Relaxed structures: CuAuZnGeSe4

In CuAuZnGeSe4, every Ge atom was replaced by Si, Sn or Pb. Each began in the structure of CuAuZnGeSe4, and the atoms and the lattice relaxed within its symmetry.

CuAuZnGeSe4 (I-4), relaxed in BEEF-vdW (VASP):
{"group": "I-4", "cell": {"a": 5.821, "c": 11.66}, "sites": [["Au", "2a", 0, 0, 0], ["Cu", "2d", 0, 0.5, 0.75], ["Ge", "2c", 0, 0.5, 0.25], ["Se", "8g", 0.2396, 0.7583, 0.3681], ["Zn", "2b", 0, 0, 0.5]]}

CuAuZnGeSe4 (I-4), relaxed in TPSSh (VASP):
{"group": "I-4", "cell": {"a": 5.714, "c": 11.4}, "sites": [["Au", "2a", 0, 0, 0], ["Cu", "2d", 0, 0.5, 0.75], ["Ge", "2c", 0, 0.5, 0.25], ["Se", "8g", 0.2375, 0.7565, 0.3675], ["Zn", "2b", 0, 0, 0.5]]}

CuAuZnSiSe4 (I-4), relaxed in PBEsol (our DFT code):
{"group": "I-4", "cell": {"a": 5.603, "c": 11.218}, "sites": [["Au", "2a", 0, 0, 0], ["Cu", "2d", 0, 0.5, 0.75], ["Se", "8g", 0.2346, 0.7523, 0.3649], ["Si", "2c", 0, 0.5, 0.25], ["Zn", "2b", 0, 0, 0.5]]}

CuAuZnSiSe4 (I-4), relaxed in BEEF-vdW (VASP):
{"group": "I-4", "cell": {"a": 5.771, "c": 11.444}, "sites": [["Au", "2a", 0, 0, 0], ["Cu", "2d", 0, 0.5, 0.75], ["Se", "8g", 0.2281, 0.7483, 0.3637], ["Si", "2c", 0, 0.5, 0.25], ["Zn", "2b", 0, 0, 0.5]]}

CuAuZnSiSe4 (I-4), relaxed in HSE06 (our DFT code):
{"group": "I-4", "cell": {"a": 5.697, "c": 11.215}, "sites": [["Au", "2a", 0, 0, 0], ["Cu", "2d", 0, 0.5, 0.75], ["Se", "8g", 0.2276, 0.7463, 0.3644], ["Si", "2c", 0, 0.5, 0.25], ["Zn", "2b", 0, 0, 0.5]]}

CuAuZnSnSe4 (I-4), relaxed in PBEsol (our DFT code):
{"group": "I-4", "cell": {"a": 5.764, "c": 11.552}, "sites": [["Au", "2a", 0, 0, 0], ["Cu", "2d", 0, 0.5, 0.75], ["Se", "8g", 0.2253, 0.2571, 0.6255], ["Sn", "2c", 0, 0.5, 0.25], ["Zn", "2b", 0, 0, 0.5]]}

CuAuZnSnSe4 (I-4), relaxed in BEEF-vdW (VASP):
{"group": "I-4", "cell": {"a": 5.935, "c": 11.86}, "sites": [["Au", "2a", 0, 0, 0], ["Cu", "2d", 0, 0.5, 0.75], ["Se", "8g", 0.2276, 0.2519, 0.6265], ["Sn", "2c", 0, 0.5, 0.25], ["Zn", "2b", 0, 0, 0.5]]}

CuAuZnSnSe4 (I-4), relaxed in TPSSh (VASP):
{"group": "I-4", "cell": {"a": 5.842, "c": 11.631}, "sites": [["Au", "2a", 0, 0, 0], ["Cu", "2d", 0, 0.5, 0.75], ["Se", "8g", 0.229, 0.2511, 0.6265], ["Sn", "2c", 0, 0.5, 0.25], ["Zn", "2b", 0, 0, 0.5]]}

CuAuZnSnSe4 (I-4), relaxed in HSE06 (our DFT code):
{"group": "I-4", "cell": {"a": 5.834, "c": 11.636}, "sites": [["Au", "2a", 0, 0, 0], ["Cu", "2d", 0, 0.5, 0.75], ["Se", "8g", 0.2321, 0.2487, 0.6268], ["Sn", "2c", 0, 0.5, 0.25], ["Zn", "2b", 0, 0, 0.5]]}

CuAuZnPbSe4 (I-4), relaxed in PBEsol (our DFT code):
{"group": "I-4", "cell": {"a": 5.856, "c": 11.555}, "sites": [["Au", "2a", 0, 0, 0], ["Cu", "2d", 0, 0.5, 0.75], ["Pb", "2c", 0, 0.5, 0.25], ["Se", "8g", 0.2134, 0.2702, 0.6201], ["Zn", "2b", 0, 0, 0.5]]}

CuAuZnPbSe4 (I-4), relaxed in BEEF-vdW (VASP):
{"group": "I-4", "cell": {"a": 6.03, "c": 11.891}, "sites": [["Au", "2a", 0, 0, 0], ["Cu", "2d", 0, 0.5, 0.75], ["Pb", "2c", 0, 0.5, 0.25], ["Se", "8g", 0.2139, 0.2668, 0.6207], ["Zn", "2b", 0, 0, 0.5]]}

CuAuZnPbSe4 (I-4), relaxed in HSE06 (our DFT code):
{"group": "I-4", "cell": {"a": 5.875, "c": 11.783}, "sites": [["Au", "2a", 0, 0, 0], ["Cu", "2d", 0, 0.5, 0.75], ["Pb", "2c", 0, 0.5, 0.25], ["Se", "8g", 0.2235, 0.2587, 0.623], ["Zn", "2b", 0, 0, 0.5]]}

CuAuZnPbSe4 (I-4), held on the lattice of CuAuZnGeSe4, relaxed in r2SCAN (our DFT code):
{"group": "I-4", "cell": {"a": 5.694, "c": 11.418}, "sites": [["Au", "2a", 0, 0, 0], ["Cu", "2d", 0, 0.5, 0.75], ["Pb", "2c", 0, 0.5, 0.25], ["Se", "8g", 0.2129, 0.266, 0.6214], ["Zn", "2b", 0, 0, 0.5]]}

CuAuZnPbSe4 (I-4), held on the lattice of CuAuZnGeSe4, relaxed in PBEsol (our DFT code):
{"group": "I-4", "cell": {"a": 5.649, "c": 11.385}, "sites": [["Au", "2a", 0, 0, 0], ["Cu", "2d", 0, 0.5, 0.75], ["Pb", "2c", 0, 0.5, 0.25], ["Se", "8g", 0.2118, 0.2691, 0.6206], ["Zn", "2b", 0, 0, 0.5]]}

CuAuZnPbSe4 (I-4), held on the lattice of CuAuZnGeSe4, relaxed in BEEF-vdW (VASP):
{"group": "I-4", "cell": {"a": 5.821, "c": 11.66}, "sites": [["Au", "2a", 0, 0, 0], ["Cu", "2d", 0, 0.5, 0.75], ["Pb", "2c", 0, 0.5, 0.25], ["Se", "8g", 0.2127, 0.2666, 0.6211], ["Zn", "2b", 0, 0, 0.5]]}

CuAuZnPbSe4 (I-4), held on the lattice of CuAuZnGeSe4, relaxed in HSE06 (our DFT code):
{"group": "I-4", "cell": {"a": 5.734, "c": 11.387}, "sites": [["Au", "2a", 0, 0, 0], ["Cu", "2d", 0, 0.5, 0.75], ["Pb", "2c", 0, 0.5, 0.25], ["Se", "8g", 0.2204, 0.26, 0.623], ["Zn", "2b", 0, 0, 0.5]]}
